Relaxed surfaces of Co5GaS8 (F-43m)

Miller indices refer to the conventional cell with roughly a = 9.5 Å. A slab's termination, or an adsorbate's site, needn't be the most stable one. Unless it was free, the lattice is the bulk crystal's, which may come from another functional.

A (100) slab (30 Co, 6 Ga and 48 S atoms, net moment 2 μB), relaxed in r2SCAN with the first 30 atoms held:
84
Lattice="6.7147 0 0 0 13.5114 0 0 0 28.3071" pbc="T T F"
Co 3.357 3.371 11.772
Co 3.357 10.127 11.772
S 1.49 6.696 12.86
S 5.224 6.696 12.86
S 1.49 13.451 12.86
S 5.224 13.451 12.86
Co 0 1.672 13.002
Co 0 4.969 13.02
Co 0 8.427 13.002
Co 0 11.725 13.02
S 1.527 3.307 13.108
S 5.188 3.307 13.108
S 1.527 10.062 13.108
S 5.188 10.062 13.108
Ga 3.357 6.696 14.176
Ga 3.357 13.452 14.176
S 0 1.813 15.231
S 0 8.569 15.231
Co 1.651 3.313 15.344
Co 5.063 3.313 15.344
S 0 4.824 15.274
Co 1.651 10.069 15.344
Co 5.063 10.069 15.344
S 0 11.58 15.274
S 3.357 1.796 15.509
S 3.357 4.814 15.495
S 3.357 8.551 15.509
S 3.357 11.569 15.495
Co 0 6.708 16.535
Co 0 13.464 16.535
S 1.907 3.374 8.044
S 4.801 3.373 8.049
S 1.893 10.063 7.989
S 4.81 10.064 7.982
S 1.977 13.493 8.23
S 4.73 13.49 8.244
Co 3.355 5.088 8.376
S 1.877 6.735 8.352
S 4.825 6.738 8.361
Co 3.352 8.388 8.406
Co 3.351 11.743 8.383
Co 3.353 1.716 8.464
Co 0 13.469 8.974
Ga 6.708 10.005 9.212
Ga 6.714 3.44 9.259
S 3.347 5.248 10.513
S 3.355 1.515 10.611
Co 1.712 6.732 10.617
Co 4.991 6.731 10.619
S 3.352 8.234 10.569
S 6.708 11.895 10.643
S 3.355 11.96 10.643
S -0.001 1.543 10.654
S 6.71 5.221 10.73
S 6.708 8.223 10.717
Co 1.794 13.499 10.655
Co 4.917 13.498 10.655
S 1.857 3.269 17.64
S 4.863 3.267 17.639
S 1.855 10.026 17.638
S 4.856 10.027 17.639
Co 3.357 1.521 17.741
Co 3.361 5.011 17.741
Co 3.359 8.284 17.736
Co 3.354 11.757 17.74
S 1.842 6.626 17.823
S 4.883 6.634 17.805
S 1.831 13.374 17.805
S 4.874 13.366 17.828
Ga 0.001 3.281 19.07
Ga 6.714 10.038 19.064
S 3.355 1.318 20.019
S 3.361 5.211 20.025
Co 1.679 6.66 19.976
Co 5.04 6.661 19.972
S 3.36 8.122 19.996
S 3.356 11.916 20.005
Co 1.677 13.384 19.974
Co 5.037 13.384 19.979
S 0.001 1.372 20.329
S 0.003 8.108 20.284
S 6.711 11.934 20.326
S 0.003 5.158 20.364
Co 3.327 3.263 20.925

A (100) slab (30 Co, 6 Ga and 48 S atoms), relaxed in r2SCAN with the first 28 atoms held:
84
Lattice="6.7147 0 0 0 13.5114 0 0 0 27.2191" pbc="T T F"
S 1.867 3.277 11.772
S 4.848 3.277 11.772
S 1.867 10.033 11.772
S 4.848 10.033 11.772
Co 3.357 1.55 11.932
Co 3.357 5.009 11.914
Co 3.357 8.306 11.932
Co 3.357 11.764 11.914
S 1.831 6.644 12.02
S 4.884 6.644 12.02
S 1.831 13.399 12.02
S 4.884 13.399 12.02
Ga 0 3.278 13.088
Ga 0 10.033 13.088
S 3.357 5.15 14.143
S 3.357 11.906 14.143
S 3.357 1.405 14.186
S 3.357 8.161 14.186
Co 1.706 6.65 14.256
Co 5.009 6.65 14.256
Co 1.706 13.406 14.256
Co 5.009 13.406 14.256
S 0 1.395 14.407
S 0 5.133 14.421
S 0 8.151 14.407
S 0 11.888 14.421
Co 3.357 3.29 15.447
Co 3.357 10.045 15.447
S 1.448 6.654 6.99
S 5.266 6.654 6.99
S 1.448 13.41 6.99
S 5.266 13.41 6.99
Co 0 1.612 7.332
S 1.467 3.277 7.277
S 5.247 3.277 7.277
Co 0 4.94 7.335
Co 0 8.368 7.332
S 1.467 10.032 7.277
S 5.247 10.032 7.277
Co 0 11.696 7.335
Ga 3.357 6.658 8.191
Ga 3.357 13.413 8.191
S 0 1.801 9.457
Co 1.649 3.278 9.537
Co 5.066 3.278 9.537
S 0 4.758 9.463
S 0 8.556 9.457
Co 1.649 10.033 9.537
Co 5.066 10.033 9.537
S 0 11.513 9.463
S 3.357 1.76 9.641
S 3.357 4.793 9.632
S 3.357 8.515 9.641
S 3.357 11.549 9.632
Co 0 6.658 10.676
Co 0 13.413 10.676
Co 0 1.598 16.646
S 1.504 6.621 16.551
S 5.211 6.621 16.551
Co 0 8.354 16.646
S 1.504 13.377 16.551
S 5.211 13.377 16.551
S 1.528 3.223 16.698
S 5.186 3.223 16.698
Co 0 4.886 16.661
S 1.528 9.979 16.698
S 5.186 9.979 16.698
Co 0 11.641 16.661
Ga 3.357 6.636 17.991
Ga 3.357 13.392 17.991
S 0 1.795 18.927
Co 1.703 3.246 18.917
Co 5.012 3.246 18.917
S 0 4.686 18.941
S 0 8.55 18.927
Co 1.703 10.002 18.917
Co 5.012 10.002 18.917
S 0 11.441 18.941
S 3.357 1.754 19.306
S 3.357 4.73 19.265
S 3.357 8.509 19.306
S 3.357 11.486 19.265
Co 0 6.618 19.853
Co 0 13.373 19.853

A (111) slab (10 Co, 2 Ga and 16 S atoms), relaxed in r2SCAN with the first 11 atoms held:
28
Lattice="6.7147 0 0 -3.3574 5.8151 0 0 0 24.3345" pbc="T T F"
S 0 3.877 10.244
S 1.527 0.881 10.379
S 5.188 0.881 10.379
S 3.357 4.052 10.379
Co 3.357 1.938 11.199
Co 0 0 11.792
Ga 0 3.877 12.543
S 0 1.721 13.297
S -1.867 4.955 13.297
S 1.867 4.955 13.297
S 3.357 1.938 13.471
S -1.488 3.017 7.757
S 1.488 3.017 7.757
S 0 5.595 7.757
S 0 0 7.922
Ga 3.357 1.938 7.978
Co 0 1.923 9.089
Co -1.692 4.853 9.089
Co 1.692 4.853 9.089
Co 1.676 0.968 14.625
Co 5.039 0.968 14.625
Co 3.357 3.88 14.625
S 0 0 15.796
S 3.357 0.003 15.86
S 1.681 2.906 15.86
S 5.034 2.906 15.86
Co 3.357 1.938 16.624
Co 0 3.877 16.561

A (311) slab (20 Co, 4 Ga and 32 S atoms, net moment 0.3 μB), relaxed in r2SCAN with the first 23 atoms held:
56
Lattice="6.7147 0 0 3.3574 11.2338 0 0 0 24.8513" pbc="T T F"
S 6.715 4.286 10.539
S 5.224 9.713 10.462
S 8.205 9.713 10.462
S 3.357 4.152 10.783
Co 6.715 2.048 10.931
Co 5.063 5.596 11.277
Co 8.366 5.596 11.277
Co 6.715 11.221 11.324
Ga 3.357 9.156 11.654
S 6.715 6.995 11.854
S 1.831 1.423 12.113
S 4.884 1.423 12.113
S 3.357 6.891 12.05
Co 3.357 2.966 12.738
S 1.867 4.598 13.326
S 4.848 4.598 13.326
S 6.715 10.405 13.403
S 3.357 10.271 13.647
Co 6.715 8.167 13.795
Co 1.706 0.481 14.141
Co 5.009 0.481 14.141
Co 3.357 6.106 14.188
Ga 6.715 4.04 14.518
S 1.558 3.863 7.407
S 5.156 3.863 7.407
S 3.357 9.422 7.766
S 6.715 9.34 7.899
Co 3.357 7.293 8.198
Co 6.715 5.265 8.386
Co 5.018 10.667 8.541
Co 8.411 10.667 8.541
Co 6.715 2.868 8.596
Ga 3.357 3.247 8.64
S 6.715 0.77 9.136
S 3.357 0.882 9.064
S 5.188 6.642 9.258
S 8.242 6.642 9.258
Co 6.715 8.155 9.901
S 3.357 1.885 14.693
S 6.715 1.758 14.849
S 4.867 7.566 14.941
S 8.563 7.566 14.941
Co 3.357 9.085 15.547
S 4.844 10.678 16.191
S 8.585 10.678 16.191
S 3.357 5.204 16.276
Ga 6.715 9.398 16.289
S 6.715 5.142 16.516
Co 3.357 2.947 16.646
Co 6.715 1.201 16.911
Co 5.027 6.56 16.867
Co 8.402 6.56 16.867
S 3.357 7.902 17.529
S 1.564 2.454 17.582
S 5.15 2.454 17.582
S 6.715 7.765 17.794

A (110) slab (40 Co, 8 Ga and 64 S atoms, net moment 0.8 μB), relaxed in r2SCAN with the first 56 atoms held:
112
Lattice="11.6302 0 0 3.8767 11.0653 0 0 0 25.9591" pbc="T T F"
Co 5.815 0.042 10.367
Co 9.692 0.635 10.367
Ga 1.938 1.386 10.367
S 11.413 2.14 10.367
S 5.815 2.314 10.367
Co 7.722 3.477 10.367
S 9.692 4.619 10.367
S 4.052 4.755 10.367
Co 13.569 5.574 10.367
Co 5.815 6.167 10.367
Ga 9.692 6.918 10.367
S 7.536 7.673 10.367
S 13.569 7.847 10.367
Co 3.845 9.01 10.367
S 5.815 10.152 10.367
S 11.806 10.288 10.367
S 8.831 2.14 11.858
S 6.697 4.755 11.894
S 4.955 7.673 11.858
S 14.45 10.288 11.894
Co 4.862 3.477 12.019
Co 12.615 9.01 12.019
Co 10.677 3.477 12.073
Co 6.8 9.01 12.073
S 3.016 2.14 12.234
S 12.512 4.755 12.198
S 10.77 7.673 12.234
S 8.635 10.288 12.198
Co 11.63 0.042 13.725
Co 3.877 0.635 13.725
Ga 7.753 1.386 13.725
S 5.598 2.14 13.725
S 11.63 2.314 13.725
Co 1.907 3.477 13.725
S 3.877 4.619 13.725
S 9.867 4.755 13.725
Co 7.753 5.574 13.725
Co 11.63 6.167 13.725
Ga 3.877 6.918 13.725
S 13.351 7.673 13.725
S 7.753 7.847 13.725
Co 9.66 9.01 13.725
S 11.63 10.152 13.725
S 5.991 10.288 13.725
S 3.016 2.14 15.215
S 10.77 7.673 15.215
S 12.512 4.755 15.251
S 8.635 10.288 15.251
Co 4.862 3.477 15.431
Co 10.677 3.477 15.376
Co 6.8 9.01 15.376
Co 12.615 9.01 15.431
S 8.831 2.14 15.592
S 6.697 4.755 15.555
S 4.955 7.673 15.592
S 14.45 10.288 15.555
S 6.001 10.274 6.801
S 5.51 2.062 6.893
S 9.878 4.698 6.851
S 13.289 7.622 6.881
S 7.776 7.811 6.855
S 11.507 10.101 6.948
S 11.708 2.302 6.973
S 3.794 4.578 6.951
Co 1.927 3.406 7.236
Co 9.574 9.009 7.241
Co 3.858 0.467 7.347
Co 11.574 6.094 7.285
Co 0.284 0.17 7.4
Co 8.04 5.733 7.388
Ga 7.001 0.88 8.052
Ga 3.115 6.411 8.063
S 3.026 2.112 8.53
S 10.731 7.698 8.546
Co 4.818 3.425 8.647
Co 10.7 3.491 8.642
Co 12.555 8.965 8.645
Co 6.882 9.087 8.569
S 12.561 4.685 8.662
S 8.752 10.238 8.73
S 6.661 4.745 8.835
S 14.405 10.266 8.837
S 8.775 2.106 8.883
S 4.874 7.623 8.878
S 11.453 2.068 17.039
S 5.888 2.191 16.981
S 3.966 4.895 16.961
S 7.577 7.6 17.038
S 13.641 7.724 16.982
S 11.719 10.427 16.961
Co 9.682 0.662 17.075
Co 7.745 3.45 17.073
S 9.649 4.658 17.055
Co 13.485 5.501 17.144
Co 5.805 6.195 17.074
Co 3.869 8.982 17.073
S 5.773 10.191 17.055
Co 9.609 11.033 17.143
Ga 2.076 1.461 17.239
Ga 9.831 6.992 17.24
Co 4.759 3.432 18.413
Co 12.513 8.966 18.415
Co 10.718 3.475 18.519
Co 6.844 9.008 18.519
S 8.892 2.179 18.611
S 6.603 4.692 18.596
S 5.016 7.713 18.611
S 14.357 10.225 18.597
S 12.436 4.649 18.809
S 8.561 10.183 18.811
S 3.09 2.161 19.071
S 10.842 7.695 19.072
